Relaxed structures: Fm-3m ScS(100) on Pnma NiSi(001)

4 cells of ScS(100) on 3 of NiSi(001), with [001] along [100]; the film is strained by −1.8% and −4.1% in the plane and +0.9% along its normal. The learned potential PET-MAD placed the film on the substrate, for up to three pairs of terminations. DFT then relaxed up to 6 Å on each side of the interface, with the rest of the substrate held and the rest of the film rigid, and the same atoms of each slab alone.

The interface (30 Ni, 20 S, 20 Sc and 30 Si atoms), relaxed in r2SCAN+rVV10:
100
Lattice="0 5.109 0 -9.9855 0 0 0 0 40.32" pbc="T T F"
Si -7.488 0.936 7.287
Si -4.159 0.936 7.287
Si -0.831 0.936 7.287
Ni -9.154 2.421 7.704
Ni -5.825 2.421 7.704
Ni -2.497 2.421 7.704
Ni -9.153 5.022 8.367
Ni -5.824 5.022 8.367
Ni -2.496 5.022 8.367
Si -7.489 3.463 8.842
Si -4.161 3.463 8.842
Si -0.832 3.463 8.842
Si -9.153 1.612 9.859
Si -5.825 1.612 9.859
Si -2.496 1.612 9.859
Ni -7.489 0.024 10.414
Ni -4.161 0.024 10.414
Ni -0.832 0.024 10.414
Ni -7.489 2.599 11.075
Ni -4.161 2.599 11.075
Ni -0.832 2.599 11.075
Si -9.153 4.193 11.671
Si -5.824 4.193 11.671
Si -2.496 4.193 11.671
Si -7.489 0.914 12.586
Si -4.161 0.914 12.586
Si -0.832 0.914 12.586
Ni -9.153 2.513 13.175
Ni -5.825 2.513 13.175
Ni -2.496 2.513 13.175
Ni -9.153 5.068 13.857
Ni -5.825 5.068 13.857
Ni -2.496 5.068 13.857
Si -7.489 3.469 14.446
Si -4.161 3.469 14.446
Si -0.832 3.469 14.446
Si -9.151 1.627 15.401
Si -5.8 1.629 15.372
Si -2.514 1.63 15.367
Ni -7.448 0.036 15.978
Ni -4.152 0.02 15.999
Ni -0.864 0.036 15.974
Ni -7.443 2.588 16.614
Ni -4.154 2.563 16.646
Ni -0.876 2.585 16.614
Si -9.152 4.184 17.144
Si -5.802 4.156 17.31
Si -2.5 4.159 17.313
Si -7.427 1 18.23
Si -0.884 0.998 18.229
Si -4.149 0.8 18.254
Ni -9.151 2.465 18.555
Ni -5.503 2.504 18.902
Ni -2.782 2.499 18.891
Ni -9.147 5.027 19.274
Ni -5.949 5.041 19.46
Ni -2.349 5.035 19.473
Si -7.474 3.344 19.668
Si -0.825 3.34 19.706
Si -4.148 3.91 20.128
Sc -4.087 1.314 21.363
Sc -9.086 1.709 21.382
Sc -6.561 4.005 22.036
Sc -1.603 4.042 22.111
S -6.557 1.456 22.54
S -1.609 1.475 22.549
S -9.067 4.12 22.586
S -4.088 3.965 22.667
Sc -6.567 1.456 25.135
Sc -1.577 1.46 25.139
S -1.576 4.014 25.149
S -4.072 1.446 25.188
S -9.065 1.47 25.175
Sc -9.066 4.027 25.165
S -6.57 4.011 25.157
Sc -4.073 3.995 25.242
Sc -9.061 1.457 27.822
S -6.565 1.457 27.822
Sc -4.068 1.457 27.822
S -1.572 1.457 27.822
S -9.061 4.012 27.822
Sc -6.565 4.012 27.822
S -4.068 4.012 27.822
Sc -1.572 4.012 27.822
S -9.064 1.45 30.373
S -4.071 1.45 30.373
S -6.567 4.004 30.373
S -1.574 4.004 30.373
Sc -6.566 1.45 30.491
Sc -1.573 1.45 30.491
Sc -9.062 4.005 30.491
Sc -4.07 4.005 30.491
Sc -9.065 1.452 32.84
Sc -4.072 1.452 32.84
Sc -6.568 4.007 32.84
Sc -1.575 4.007 32.84
S -6.568 1.452 33.211
S -1.576 1.452 33.211
S -9.065 4.006 33.211
S -4.072 4.006 33.211

The strained slab of Fm-3m ScS(100) alone (20 S and 20 Sc atoms), relaxed in r2SCAN+rVV10:
40
Lattice="0 5.109 0 -9.9855 0 0 0 0 24" pbc="T T F"
S -6.436 1.372 6.558
S -1.444 1.372 6.558
S -8.933 3.927 6.558
S -3.94 3.927 6.558
Sc -8.933 1.372 6.949
Sc -3.94 1.372 6.949
Sc -6.436 3.927 6.949
Sc -1.444 3.927 6.949
Sc -6.435 1.373 9.27
Sc -1.442 1.373 9.27
Sc -8.932 3.927 9.27
Sc -3.939 3.927 9.27
S -8.932 1.373 9.445
S -3.939 1.373 9.445
S -6.435 3.927 9.445
S -1.443 3.927 9.445
Sc -8.931 1.377 12.004
S -6.434 1.377 12.004
Sc -3.938 1.377 12.004
S -1.442 1.377 12.004
S -8.931 3.931 12.004
Sc -6.434 3.931 12.004
S -3.938 3.931 12.004
Sc -1.442 3.931 12.004
S -8.933 1.37 14.554
S -3.94 1.37 14.554
S -6.437 3.924 14.554
S -1.444 3.924 14.554
Sc -6.436 1.37 14.673
Sc -1.443 1.37 14.673
Sc -8.932 3.924 14.673
Sc -3.939 3.924 14.673
Sc -8.934 1.372 17.022
Sc -3.942 1.372 17.022
Sc -6.438 3.926 17.022
Sc -1.445 3.926 17.022
S -6.438 1.371 17.393
S -1.445 1.371 17.393
S -8.934 3.926 17.393
S -3.942 3.926 17.393
